Relaxed structures from a DFT study of these cases:
- HfCl4 adsorbed on a full inhibitor layer of acetic acid (bound by AcOH + OH* → C2H3O2* + H2O; 3.9 per nm²) on amorphous Ta2O5 with 4.7 OH per nm²
- the reaction [C2H3O2]H* + HfCl4 → [C2H3O2]HfCl3* + HCl at a full inhibitor layer of acetic acid (bound by AcOH + OH* → C2H3O2* + H2O; 3.9 per nm²) on amorphous Ta2O5 with 4.7 OH per nm²
- HfCl4 adsorbed on a full inhibitor layer of acetic acid (bound by AcOH + OH* → C2H3O2* + H2O; 3.9 per nm²), less one molecule per cell, on amorphous Ta2O5 with 4.7 OH per nm²
- the reaction [C2H3O2]* + HfCl4 → Cl* + [C2H3O2]HfCl3* at a full inhibitor layer of acetic acid (bound by AcOH + OH* → C2H3O2* + H2O; 3.9 per nm²), less one molecule per cell, on amorphous Ta2O5 with 4.7 OH per nm²
- the reaction O-H* + HfCl4 → O-HfCl3* + HCl at a full inhibitor layer of acetic acid (bound by AcOH + OH* → C2H3O2* + H2O; 3.9 per nm²), less one molecule per cell, on amorphous Ta2O5 with 4.7 OH per nm²

They can include metastable forms and reference structures, such as a clean host or a free molecule. Learned potentials proposed many of the starting structures, and made any amorphous part.

A slab (C8Cl4H20HfO70Ta24), relaxed in r2SCAN+rVV10 with the first 49 atoms held:
127
Lattice="11.1278 0 0 -0.443 11.4116 0 0 0 27.5" pbc="T T F"
H 3.724 9.519 6
H 2.882 7.387 6.176
O 2.842 9.295 6.318
O 2.924 6.495 6.567
H 0.595 9.244 6.573
H 1.854 0.684 7.546
O 0.745 9.534 7.479
H 6.773 5.905 7.679
O 9.882 7.999 7.74
O 7.698 6.181 7.752
O 4.599 10.291 7.785
O 2.536 0.328 8.125
O 4.84 5.154 8.054
Ta 2.679 9.712 8.248
Ta 3.183 6.081 8.387
O 7.596 0.341 8.471
O 9.711 10.951 8.577
H 5.228 4.593 8.747
O 1.61 5.16 8.701
O 10.525 2.332 8.774
O 10.202 5.142 8.752
Ta 9.133 6.652 8.841
O 3.209 7.957 8.753
Ta 5.841 0.005 9.033
O 1.934 2.64 8.963
Ta 10.502 9.309 9.037
O 4.866 1.625 9.154
Ta 9.224 1.087 9.33
Ta 0.371 3.85 9.551
O 7.918 2.576 9.663
O 1.227 9.525 9.707
Ta 3.028 1.444 9.814
O 8.508 8.423 9.819
O 3.427 10.754 9.916
O -0.254 7.551 10.129
O 3.652 5.793 10.381
O 8.093 5.995 10.474
O 5.946 4.169 10.618
O 5.814 10.594 10.649
Ta 7.89 4.029 10.814
O 9.86 3.814 10.904
O 9.649 0.663 11.041
O 5.704 8.032 10.97
O 10.435 9.963 11.014
O 1.763 1.004 11.234
O 3.557 2.826 11.165
O 1.224 3.877 11.188
Ta 7.494 7.897 11.373
O 2.809 8.551 11.393
Ta 4.334 4.611 11.561
Ta 0.785 8.447 11.561
Ta 4.369 9.514 11.561
Ta 0.219 0.018 12.222
O -0.06 2.04 12.54
O 1.304 6.782 12.472
O 7.711 9.402 12.459
O 3.776 11.126 12.504
O 7.984 3.521 12.568
Ta 1.932 2.716 12.721
O 1.016 10.011 12.698
O 10.266 8.069 12.754
O 5.393 5.497 12.894
Ta 10.016 3.595 12.983
O 2.923 4.593 12.984
O 9.967 5.437 12.977
O 7.704 6.823 13.005
O 4.87 8.947 13.347
O 3.548 2.224 13.63
O 9.691 11.111 13.679
O 1.573 0.879 13.781
O 0.767 3.921 13.843
Ta 1.741 5.851 14.032
Ta 3.435 0.31 14.059
Ta 9.644 6.982 14.124
Ta 8.19 10.161 14.173
Ta 6.552 5.877 14.343
O 6.657 11.266 14.264
O 3.04 7.1 14.523
O 9.271 3.127 14.679
O 0.154 6.605 14.947
O 8.665 8.488 14.949
O 2.888 9.956 14.947
Ta 4.168 8.573 15.07
O 6.374 4.155 15.163
O 8.373 5.659 15.179
O 4.815 0.716 15.302
O 5.671 7.132 15.315
O 2.229 4.981 15.868
Ta 8.01 3.611 15.987
Ta 6.455 0.161 16.109
O 8.04 10.802 16.119
O 5.353 9.72 16.176
O 7.241 1.961 16.311
H 3.356 2.779 16.296
H 1.669 2.217 16.359
C 1.894 4.233 16.828
C 2.423 2.841 16.855
H 8.406 10.416 16.92
O 3.508 7.9 17.018
Cl 9.921 2.661 17.481
O 7.631 4.716 17.648
H 5.361 9.098 17.566
O 1.13 4.659 17.746
O 5.183 0.764 17.854
H 2.534 2.472 17.872
O 6.636 11.199 18.147
C 4.034 7.904 18.15
C 8.324 5.545 18.34
O 9.575 5.583 18.265
O 5.101 8.591 18.42
H 7.419 7.411 18.602
C 6.07 0.383 18.669
H 3.578 6.043 19.005
C 7.589 6.508 19.196
C 3.454 7.102 19.247
Hf 10.909 4.238 19.301
H 2.38 7.271 19.293
H 6.622 6.108 19.491
C 6.001 0.633 20.126
Cl 1.15 2.492 20.12
H 8.192 6.772 20.062
H 3.922 7.321 20.201
H 4.999 0.937 20.418
H 6.71 1.433 20.362
Cl 9.002 3.649 20.636
Cl 0.54 5.991 20.686
H 5.879 11.16 20.673

A slab (C8Cl4H20HfO70Ta24), relaxed in r2SCAN+rVV10 with the first 49 atoms held:
127
Lattice="11.1278 0 0 -0.443 11.4116 0 0 0 27.5" pbc="T T F"
H 3.724 9.519 6
H 2.882 7.387 6.176
O 2.842 9.295 6.318
O 2.924 6.495 6.567
H 0.595 9.244 6.573
H 1.854 0.684 7.546
O 0.745 9.534 7.479
H 6.773 5.905 7.679
O 9.882 7.999 7.74
O 7.698 6.181 7.752
O 4.599 10.291 7.785
O 2.536 0.328 8.125
O 4.84 5.154 8.054
Ta 2.679 9.712 8.248
Ta 3.183 6.081 8.387
O 7.596 0.341 8.471
O 9.711 10.951 8.577
H 5.228 4.593 8.747
O 1.61 5.16 8.701
O 10.525 2.332 8.774
O 10.202 5.142 8.752
Ta 9.133 6.652 8.841
O 3.209 7.957 8.753
Ta 5.841 0.005 9.033
O 1.934 2.64 8.963
Ta 10.502 9.309 9.037
O 4.866 1.625 9.154
Ta 9.224 1.087 9.33
Ta 0.371 3.85 9.551
O 7.918 2.576 9.663
O 1.227 9.525 9.707
Ta 3.028 1.444 9.814
O 8.508 8.423 9.819
O 3.427 10.754 9.916
O -0.254 7.551 10.129
O 3.652 5.793 10.381
O 8.093 5.995 10.474
O 5.946 4.169 10.618
O 5.814 10.594 10.649
Ta 7.89 4.029 10.814
O 9.86 3.814 10.904
O 9.649 0.663 11.041
O 5.704 8.032 10.97
O 10.435 9.963 11.014
O 1.763 1.004 11.234
O 3.557 2.826 11.165
O 1.224 3.877 11.188
Ta 7.494 7.897 11.373
O 2.809 8.551 11.393
Ta 4.333 4.608 11.561
Ta 0.785 8.444 11.562
Ta 4.368 9.516 11.561
Ta 0.225 0.014 12.221
O -0.055 2.036 12.546
O 1.306 6.786 12.483
O 7.709 9.401 12.463
O 3.784 11.131 12.509
O 7.977 3.525 12.564
Ta 1.935 2.718 12.729
O 10.257 8.068 12.742
O 1.013 10.004 12.7
O 5.397 5.471 12.907
Ta 10.016 3.592 12.976
O 2.919 4.597 12.983
O 9.971 5.434 12.976
O 7.697 6.819 13.004
O 4.87 8.944 13.346
O 3.558 2.239 13.643
O 9.699 11.108 13.681
O 1.594 0.877 13.778
O 0.764 3.921 13.843
Ta 1.738 5.848 14.044
Ta 3.458 0.325 14.068
Ta 9.644 6.98 14.117
Ta 8.197 10.16 14.174
O 6.673 11.275 14.28
Ta 6.559 5.858 14.351
O 3.04 7.097 14.539
O 9.233 3.104 14.645
O 0.152 6.614 14.95
O 2.907 9.967 14.945
O 8.67 8.485 14.953
Ta 4.176 8.57 15.07
O 6.395 4.148 15.201
O 8.387 5.669 15.175
O 4.843 0.721 15.319
O 5.672 7.118 15.317
O 2.224 4.969 15.868
Ta 8.037 3.584 16.01
Ta 6.473 0.145 16.131
O 8.055 10.792 16.126
O 5.37 9.704 16.182
H 3.671 2.983 16.269
O 7.267 1.949 16.382
H 2.21 2.166 16.891
C 2.078 4.261 16.903
H 8.421 10.397 16.923
C 2.889 3.015 17.023
O 3.435 7.967 17.015
Cl 10.117 2.67 17.295
H 7.585 7.348 17.318
H 5.314 9.098 17.612
O 7.866 4.701 17.655
O 1.277 4.602 17.824
O 5.192 0.7 17.881
H 3.299 2.911 18.026
C 8.564 5.678 18.147
C 3.86 8.062 18.184
O 6.66 11.162 18.165
C 7.858 6.975 18.311
O 9.757 5.549 18.463
O 4.97 8.672 18.473
C 6.082 0.318 18.694
H 8.483 7.695 18.83
H 6.928 6.812 18.856
H 2.447 6.695 18.971
Hf -0.097 3.99 19.316
C 3.099 7.49 19.315
H 2.471 8.281 19.736
Cl 1.204 2.101 19.892
H 3.763 7.148 20.106
C 6 0.536 20.155
H 5.005 0.867 20.442
H 6.735 1.301 20.422
Cl 9.091 3.344 20.543
H 5.837 11.036 20.681
Cl 0.771 5.539 20.867
